Relaxed structures: I4/mmm TiAl3(001) on Pnma Ir2Si(100)

2 cells of TiAl3(001) on 1 of Ir2Si(100), with [100] along [010]; the film is strained by +4.2% and +0.2% in the plane and −0.8% along its normal. The learned potential PET-MAD placed the film on the substrate, for up to three pairs of terminations. DFT then relaxed up to 6 Å on each side of the interface, with the rest of the substrate held and the rest of the film rigid, and the same atoms of each slab alone.

The interface (18 Al, 20 Ir, 10 Si and 6 Ti atoms), relaxed in r2SCAN+rVV10:
54
Lattice="3.9764 0 0 0 7.6457 0 0 0 38.4" pbc="T T F"
Ir 0.996 0.569 7.22
Si 0.997 2.973 7.276
Si 2.983 6.789 7.582
Ir 2.985 4.246 7.907
Ir 2.985 1.667 8.686
Ir 0.997 5.964 8.802
Si 0.994 0.666 9.684
Ir 0.995 3.304 9.709
Si 2.982 4.645 10.267
Ir 2.982 7.104 10.471
Ir 2.984 2.278 11.283
Ir 0.995 5.41 11.492
Ir 0.994 0.564 12.194
Si 0.994 3.05 12.431
Si 2.982 6.873 12.896
Ir 2.982 4.387 13.134
Ir 2.982 1.534 13.855
Ir 0.994 6.125 14.124
Ir 0.993 3.248 14.818
Si 0.994 0.784 15.069
Si 2.981 4.589 15.553
Ir 2.981 7.095 15.816
Ir 2.981 2.286 16.472
Ir 0.993 5.363 16.706
Ir 0.992 0.555 17.47
Si 0.992 2.974 17.839
Si 2.98 6.995 18.294
Ir 2.981 4.29 18.355
Ir 2.98 1.653 19.131
Ir 0.992 5.912 19.305
Ti 0.991 0.448 20.395
Ti 0.991 3.575 20.473
Al 2.979 5.657 20.76
Al 2.978 1.998 21.445
Al 0.989 5.784 22.815
Al 2.977 4.007 22.95
Al 2.977 7.583 22.93
Al 0.99 1.979 23.027
Ti 2.977 1.971 24.943
Al 0.989 0.036 25.042
Ti 2.977 5.799 24.974
Al 0.989 3.913 25.052
Al 2.977 0.059 27.092
Al 0.987 1.972 27.109
Al 2.977 3.882 27.092
Al 0.987 5.795 27.109
Ti 0.991 0.06 29.237
Al 2.979 1.973 29.161
Ti 0.991 3.883 29.237
Al 2.979 5.796 29.161
Al 2.976 0.063 31.237
Al 0.992 1.973 31.239
Al 2.976 3.886 31.237
Al 0.992 5.795 31.239

The strained slab of I4/mmm TiAl3(001) alone (18 Al and 6 Ti atoms), relaxed in r2SCAN+rVV10:
24
Lattice="3.9764 0 0 0 7.6457 0 0 0 24" pbc="T T F"
Al 2.966 1.975 6.739
Al 2.966 5.798 6.739
Ti 0.977 0.064 6.822
Ti 0.977 3.887 6.822
Al 2.965 0.064 8.877
Al 0.977 1.976 8.88
Al 2.965 3.887 8.877
Al 0.977 5.798 8.88
Al 0.977 0.064 10.988
Ti 2.966 1.976 11.026
Al 0.977 3.887 10.988
Ti 2.966 5.798 11.026
Al 2.965 0.063 13.117
Al 0.976 1.976 13.134
Al 2.965 3.886 13.117
Al 0.976 5.799 13.134
Al 2.967 1.978 15.186
Al 2.967 5.801 15.186
Ti 0.98 0.064 15.261
Ti 0.98 3.887 15.261
Al 2.965 0.067 17.262
Al 0.981 1.977 17.263
Al 2.965 3.89 17.262
Al 0.981 5.8 17.263

The interface (18 Al, 20 Ir, 10 Si and 6 Ti atoms), relaxed in r2SCAN+rVV10:
54
Lattice="3.9764 0 0 0 7.6457 0 0 0 38.4" pbc="T T F"
Ir 0.996 0.569 7.136
Si 0.997 2.973 7.192
Si 2.983 6.789 7.498
Ir 2.985 4.246 7.823
Ir 2.985 1.667 8.602
Ir 0.997 5.964 8.718
Si 0.994 0.666 9.6
Ir 0.995 3.304 9.625
Si 2.982 4.645 10.183
Ir 2.982 7.104 10.387
Ir 2.984 2.278 11.199
Ir 0.995 5.41 11.408
Ir 0.994 0.564 12.11
Si 0.994 3.05 12.347
Si 2.982 6.873 12.812
Ir 2.982 4.387 13.05
Ir 2.982 1.534 13.771
Ir 0.995 6.053 14.042
Ir 0.993 3.271 14.728
Si 0.994 0.734 14.871
Si 2.987 4.602 15.444
Ir 2.984 7.057 15.628
Ir 2.982 2.366 16.443
Ir 1.007 5.282 16.815
Ir 0.997 0.662 17.193
Si 0.999 2.994 17.846
Si 2.977 6.569 17.892
Ir 3 4.202 18.699
Ir 2.978 1.054 19.038
Ir 0.985 6.602 19.376
Al 0.996 4.465 20.558
Al 0.991 1.082 20.688
Al 2.981 2.789 20.834
Al 2.976 6.67 20.803
Ti 0.991 6.609 22.703
Ti 0.992 2.821 22.814
Al 2.979 0.901 22.893
Al 2.981 4.704 22.857
Al 0.992 0.891 24.914
Al 2.981 2.823 24.931
Al 0.992 4.734 24.901
Al 2.98 6.63 24.916
Ti 2.981 0.906 27.019
Ti 2.981 4.729 27.019
Al 0.991 2.817 27.082
Al 0.991 6.64 27.082
Al 0.99 0.905 29.218
Al 2.979 2.818 29.204
Al 0.99 4.728 29.218
Al 2.979 6.641 29.204
Ti 0.99 2.812 31.239
Ti 0.99 6.635 31.239
Al 2.979 0.902 31.346
Al 2.979 4.725 31.346

The strained slab of I4/mmm TiAl3(001) alone (18 Al and 6 Ti atoms), relaxed in r2SCAN+rVV10:
24
Lattice="3.9764 0 0 0 7.6457 0 0 0 24" pbc="T T F"
Al 0.996 0.943 6.741
Al 2.983 2.855 6.739
Al 0.996 4.766 6.741
Al 2.983 6.678 6.739
Ti 0.995 2.855 8.709
Ti 0.995 6.678 8.709
Al 2.983 0.943 8.822
Al 2.983 4.766 8.822
Al 0.994 0.943 10.848
Al 0.994 4.766 10.848
Al 2.982 2.855 10.86
Al 2.982 6.678 10.86
Ti 2.982 0.943 12.943
Ti 2.982 4.766 12.943
Al 0.992 2.855 13.006
Al 0.992 6.678 13.006
Al 0.992 0.943 15.143
Al 2.981 2.856 15.128
Al 0.992 4.766 15.143
Al 2.981 6.678 15.128
Ti 0.991 2.85 17.163
Ti 0.991 6.673 17.163
Al 2.98 0.94 17.27
Al 2.98 4.763 17.27

The interface (18 Al, 20 Ir, 10 Si and 6 Ti atoms), relaxed in r2SCAN+rVV10:
54
Lattice="3.9764 0 0 0 7.6457 0 0 0 38.4" pbc="T T F"
Ir 2.989 2.052 6.857
Si 0.998 3.178 7.634
Ir 0.998 0.497 7.794
Si 2.985 6.734 7.952
Ir 2.985 4.365 8.38
Ir 2.985 1.531 9.333
Ir 0.997 5.991 9.425
Ir 0.995 3.302 10.159
Si 0.995 0.639 10.332
Si 2.982 4.63 10.778
Ir 2.982 7.058 11.117
Ir 2.983 2.298 11.847
Ir 0.995 5.354 12.073
Ir 0.994 0.564 12.786
Si 0.994 3.05 13.023
Si 2.982 6.873 13.489
Ir 2.982 4.387 13.726
Ir 2.982 1.509 14.455
Ir 0.994 6.097 14.704
Ir 0.994 3.24 15.389
Si 0.994 0.788 15.693
Si 2.982 4.576 16.133
Ir 2.982 7.052 16.367
Ir 2.982 2.315 17.065
Ir 0.994 5.31 17.333
Ir 0.994 0.618 18.08
Si 0.994 2.998 18.338
Si 2.982 7.145 18.763
Ir 2.982 4.138 19.17
Ir 0.993 6.103 19.819
Al 0.993 0.586 20.936
Al 2.981 2.334 20.987
Al 0.993 3.987 20.984
Al 2.982 6.002 21.208
Ti 0.993 6.107 23.036
Al 2.981 0.416 23.089
Ti 0.993 2.284 23.058
Al 2.981 4.14 23.204
Al 0.993 0.374 25.193
Al 2.981 2.269 25.226
Al 0.993 4.203 25.209
Al 2.981 6.12 25.205
Ti 2.982 0.381 27.314
Ti 2.982 4.203 27.314
Al 0.991 2.292 27.378
Al 0.991 6.115 27.378
Al 0.991 0.38 29.514
Al 2.98 2.293 29.5
Al 0.991 4.203 29.514
Al 2.98 6.116 29.5
Ti 0.991 2.288 31.535
Ti 0.991 6.11 31.535
Al 2.979 0.377 31.641
Al 2.979 4.2 31.641
